Relaxed structures: In0.375Ga0.625As0.4375P0.5625/AlAs on GaAs(110)

Each layer is strained to the substrate's lattice, and an alloy is one quasirandom cell.

Bulk In0.375Ga0.625As0.4375P0.5625, strained in its (110) plane (7 As, 10 Ga, 6 In and 9 P atoms), relaxed in r2SCAN+rVV10:
32
Lattice="7.9917 0 0 0 11.302 0 0 0 8.0952" pbc="T T T"
In 4.038 5.655 1.04
As 2.087 9.832 1.034
P 5.907 9.828 1.037
In 7.951 0.023 1.055
As 1.978 4.11 1.119
P 6.009 4.11 1.132
In 7.943 5.706 1.094
Ga 4.045 11.259 1.107
P 7.968 7.274 3.046
P 4.022 1.367 3.053
Ga 2.035 2.724 3.116
Ga 5.966 2.776 3.08
As 4.011 7.159 3.14
Ga 1.977 8.498 3.065
Ga 6.005 8.574 3.068
P 7.976 1.474 3.163
P 2.093 4.235 4.943
P 5.901 4.234 4.947
Ga 7.934 0.01 5.026
Ga 4.005 5.62 5.008
In 7.986 5.673 4.979
As 1.984 9.94 5.028
P 6.004 9.929 5.026
Ga 4.051 11.262 4.982
P 7.968 1.305 6.97
In 1.994 2.77 7
As 4.016 7.1 6.964
Ga 2.031 8.532 7.045
Ga 5.958 8.609 7.042
As 4.022 1.193 7.089
In 5.999 2.834 7.05
As 7.969 7.217 7.076

A superlattice of the two layers (32 Al, 46 As, 20 Ga, 12 In and 18 P atoms), relaxed in r2SCAN:
128
Lattice="7.9917 0 0 0 11.302 0 0 0 32.244" pbc="T T T"
In 4.035 5.589 1.02
In 7.948 5.631 1.037
As 2.089 9.843 1.035
In 7.957 0.032 1.091
As 1.984 4.024 1.063
P 6.005 4.024 1.056
P 5.907 9.845 1.07
Ga 4.042 11.297 1.095
P 7.966 7.228 2.988
Ga 1.976 8.47 3.046
P 4.022 1.342 3.073
Ga 2.037 2.697 3.111
Ga 5.965 2.753 3.062
As 4.013 7.12 3.114
Ga 6.006 8.55 3.069
P 7.975 1.457 3.198
P 2.093 4.217 4.93
P 5.902 4.216 4.927
Ga 4.005 5.602 5.003
In 7.986 5.658 4.957
As 1.982 9.894 5.025
P 6.007 9.887 5.036
Ga 4.051 11.218 4.986
Ga 7.935 11.278 5.046
P 7.968 1.277 6.985
In 1.995 2.746 6.989
In 5.996 2.809 7.034
As 4.018 7.064 6.976
Ga 2.032 8.496 7.047
Ga 5.961 8.572 7.049
As 4.02 1.161 7.082
As 7.971 7.178 7.073
As 2.087 9.794 9.132
P 5.91 9.796 9.128
As 1.98 4.073 9.214
P 6.008 4.078 9.217
In 4.037 5.627 9.159
In 7.947 5.673 9.196
Ga 4.045 11.223 9.196
In 7.955 11.294 9.165
P 4.023 1.326 11.138
Ga 2.034 2.683 11.211
Ga 5.966 2.743 11.164
P 7.965 7.238 11.158
Ga 1.973 8.465 11.168
Ga 6.008 8.549 11.159
P 7.974 1.436 11.281
As 4.014 7.128 11.271
P 2.088 4.199 13.029
P 5.906 4.199 13.028
Ga 4.001 5.584 13.148
In 7.989 5.637 13.097
As 1.982 9.901 13.135
P 6.009 9.895 13.117
Ga 4.047 11.229 13.068
Ga 7.94 11.291 13.165
As 4.003 1.217 15.135
In 1.976 2.801 15.129
In 6.013 2.819 15.141
As 4.004 7.044 15.143
Ga 5.978 8.524 15.088
P 7.981 1.258 15.153
As 7.984 7.123 15.239
Ga 2.014 8.493 15.151
Al 7.989 11.296 17.137
Al 3.997 5.723 17.209
Al 7.989 5.733 17.247
As 1.993 9.877 17.19
As 5.996 9.872 17.162
Al 3.997 11.261 17.204
As 1.992 4.33 17.251
As 5.998 4.332 17.268
As 0 1.429 19.146
As 3.994 1.438 19.173
Al 1.994 2.856 19.202
Al 5.996 2.851 19.21
As 3.994 7.108 19.22
Al 1.994 8.511 19.218
Al 5.996 8.507 19.2
As 0.001 7.107 19.257
Al 3.996 0.047 21.2
Al 7.99 0.043 21.179
As 1.998 4.255 21.217
As 5.992 4.254 21.222
Al 3.996 5.674 21.205
Al 7.991 5.67 21.231
As 1.998 9.936 21.209
As 5.992 9.933 21.198
As 3.996 1.44 23.221
As 7.99 1.442 23.195
Al 1.998 2.853 23.224
Al 5.993 2.855 23.23
As 3.996 7.097 23.2
As 7.99 7.099 23.218
Al 1.998 8.515 23.21
Al 5.992 8.517 23.208
Al 3.996 0.034 25.231
Al 7.991 0.034 25.201
As 1.998 4.269 25.224
As 5.993 4.268 25.233
Al 3.996 5.684 25.2
Al 7.991 5.683 25.216
As 1.997 9.921 25.219
As 5.994 9.918 25.226
As 0.001 1.449 27.201
As 3.995 1.45 27.24
Al 1.997 2.868 27.238
Al 5.994 2.862 27.245
As 0.001 7.087 27.217
As 3.995 7.094 27.196
Al 1.997 8.506 27.221
Al 5.994 8.502 27.234
Al 4.002 0.027 29.241
Al 7.986 0.019 29.189
Al 4.002 5.686 29.193
Al 7.986 5.685 29.224
As 2 9.924 29.221
As 5.991 9.918 29.242
As 2.005 4.27 29.257
As 5.988 4.266 29.265
As 7.98 1.457 31.146
Al 2.014 2.789 31.224
As 4.011 7.126 31.153
As 7.974 7.161 31.17
Al 2.013 8.514 31.226
As 4.014 1.381 31.284
Al 5.983 2.834 31.269
Al 5.975 8.564 31.293
